Relaxed surfaces of AgIn2Te2As (Cc)

Miller indices refer to the conventional cell with roughly a = 7.7 Å, b = 13.4 Å, c = 7.7 Å, beta = 109.3°. A slab's termination, or an adsorbate's site, needn't be the most stable one. Unless it was free, the lattice is the bulk crystal's, which may come from another functional.

A (010) slab (4 Ag, 4 As, 8 In and 8 Te atoms), relaxed in r2SCAN+rVV10:
24
Lattice="7.7332 0 0 2.6707 7.2685 0 0 0 25.7222" pbc="T T F"
Te 3.915 2.769 7.103
Te 9.164 6.367 7.068
Ag 4.142 0.175 7.932
In 1.489 3.763 7.975
In 5.248 3.705 9.398
In 2.688 7.262 9.43
As 5.151 6.323 9.461
As 7.625 2.619 9.586
Ag 8.911 3.625 11.547
In 6.43 7.07 11.594
Te 3.808 2.668 11.693
Te 9.119 6.356 11.772
Te 7.783 2.722 13.951
Te 5.144 6.302 14.029
In 5.095 3.436 14.128
Ag 10.247 7.26 14.175
As 8.96 6.253 16.136
In 3.913 0.07 16.324
As 3.816 2.688 16.261
In 1.352 3.628 16.292
In 0.153 0.129 17.747
Ag 5.478 3.81 17.79
Te 5.25 6.403 18.619
Te 7.829 2.733 18.654

A (101) slab (10 Ag, 10 As, 20 In and 20 Te atoms), relaxed in r2SCAN+rVV10 with the first 12 atoms held:
60
Lattice="12.6914 0 0 0 13.5182 0 0 0 23.4081" pbc="T T F"
Ag 0.094 8.051 11.629
Ag 6.439 12.227 11.629
Te 1.619 1.129 11.675
Te 7.875 1.098 11.72
In 6.194 3.355 11.682
In 12.539 3.404 11.682
Te 7.965 5.63 11.675
Te 1.53 5.661 11.72
As 1.603 10.097 11.686
As 7.949 10.18 11.686
In 6.45 8.065 11.779
In 0.104 12.213 11.779
Te 1.594 1.13 6.708
Te 7.94 5.629 6.708
As 1.884 10.055 7.083
As 8.23 10.222 7.083
Te 8.021 1.146 7.277
Te 1.675 5.613 7.277
Ag 7.063 8.045 7.705
Ag 0.717 12.232 7.705
In 0.348 3.159 7.946
In 6.694 3.6 7.946
In 0.471 8.158 8.003
In 6.816 12.12 8.003
Ag 2.894 1.347 9.115
Ag 9.24 5.413 9.115
Te 4.853 7.967 9.435
In 9.306 10.03 9.432
In 2.96 10.247 9.432
Te 11.198 12.311 9.435
As 4.676 3.28 9.531
As 11.022 3.479 9.531
Te 10.93 7.696 9.537
Te 4.584 12.581 9.537
In 9.72 1.211 9.571
In 3.375 5.548 9.571
As 11.017 3.233 13.844
As 4.671 3.526 13.844
Te 11.126 7.902 13.883
In 2.956 10.086 13.942
In 9.301 10.191 13.942
Te 4.78 12.375 13.883
In 3.324 1.289 14.01
In 9.67 5.47 14.01
Te 4.716 7.828 13.962
Te 11.061 12.45 13.962
Ag 9.357 1.195 14.097
Ag 3.011 5.564 14.097
In 6.69 3.278 15.421
In 0.344 3.481 15.421
Ag 6.934 8.194 15.536
Ag 0.589 12.084 15.536
In 0.601 8.098 15.676
In 6.947 12.179 15.676
Te 1.646 1.152 16.23
Te 7.991 5.607 16.23
As 1.965 10.134 16.35
As 8.311 10.144 16.35
Te 7.971 1.123 16.55
Te 1.625 5.636 16.55
